Relaxed crystal structures

LiLuGe (P-62m), relaxed in r2SCAN:
{"group": "P-62m", "cell": {"a": 6.897, "c": 4.16}, "sites": [["Lu", "3f", 0.4255, 0, 0], ["Ge", "1a", 0, 0, 0], ["Ge", "2d", "1/3", "2/3", 0.5], ["Li", "3g", 0.7669, 0, 0.5]]}

LiLuSi (P-62m), relaxed in r2SCAN:
{"group": "P-62m", "cell": {"a": 6.838, "c": 4.148}, "sites": [["Lu", "3f", 0.4293, 0, 0], ["Si", "1a", 0, 0, 0], ["Si", "2d", "1/3", "2/3", 0.5], ["Li", "3g", 0.7679, 0, 0.5]]}

Lu3Si5H (P-62m), relaxed in r2SCAN:
{"group": "P-62m", "cell": {"a": 6.636, "c": 3.951}, "sites": [["Lu", "3f", 0.3281, 0, 0], ["H", "1a", 0, 0, 0], ["Si", "2d", "1/3", "2/3", 0.5], ["Si", "3g", 0.6959, 0, 0.5]]}

Li3Lu3Si2C (P-62m), relaxed in r2SCAN:
{"group": "P-62m", "cell": {"a": 6.578, "c": 4.042}, "sites": [["Lu", "3f", 0.367, 0, 0], ["C", "1a", 0, 0, 0], ["Si", "2d", "1/3", "2/3", 0.5], ["Li", "3g", 0.7757, 0, 0.5]]}

LiLuC (P-62m), relaxed in r2SCAN:
{"group": "P-62m", "cell": {"a": 6.077, "c": 3.519}, "sites": [["Lu", "3f", 0.4073, 0, 0], ["C", "1a", 0, 0, 0], ["C", "2d", "1/3", "2/3", 0.5], ["Li", "3g", 0.769, 0, 0.5]]}

Lu3Si4H2 (P-62m), relaxed in r2SCAN:
{"group": "P-62m", "cell": {"a": 6.42, "c": 4.081}, "sites": [["Lu", "3g", 0.3338, 0, 0.5], ["Si", "1a", 0, 0, 0], ["H", "2d", "1/3", "2/3", 0.5], ["Si", "3f", 0.6418, 0, 0]]}

Lu3Si3C2H (P-62m), relaxed in r2SCAN:
{"group": "P-62m", "cell": {"a": 5.984, "c": 4.017}, "sites": [["Lu", "3f", 0.3325, 0, 0], ["H", "1a", 0, 0, 0], ["C", "2d", "1/3", "2/3", 0.5], ["Si", "3g", 0.6666, 0, 0.5]]}

Li3Lu3AlSi2 (P-62m), relaxed in r2SCAN:
{"group": "P-62m", "cell": {"a": 7.027, "c": 4.088}, "sites": [["Lu", "3f", 0.4403, 0, 0], ["Al", "1a", 0, 0, 0], ["Si", "2d", "1/3", "2/3", 0.5], ["Li", "3g", 0.7505, 0, 0.5]]}

Lu3Si3B2H (P-62m), relaxed in r2SCAN:
{"group": "P-62m", "cell": {"a": 6.28, "c": 3.902}, "sites": [["Lu", "3f", 0.3257, 0, 0], ["H", "1a", 0, 0, 0], ["B", "2d", "1/3", "2/3", 0.5], ["Si", "3g", 0.6551, 0, 0.5]]}
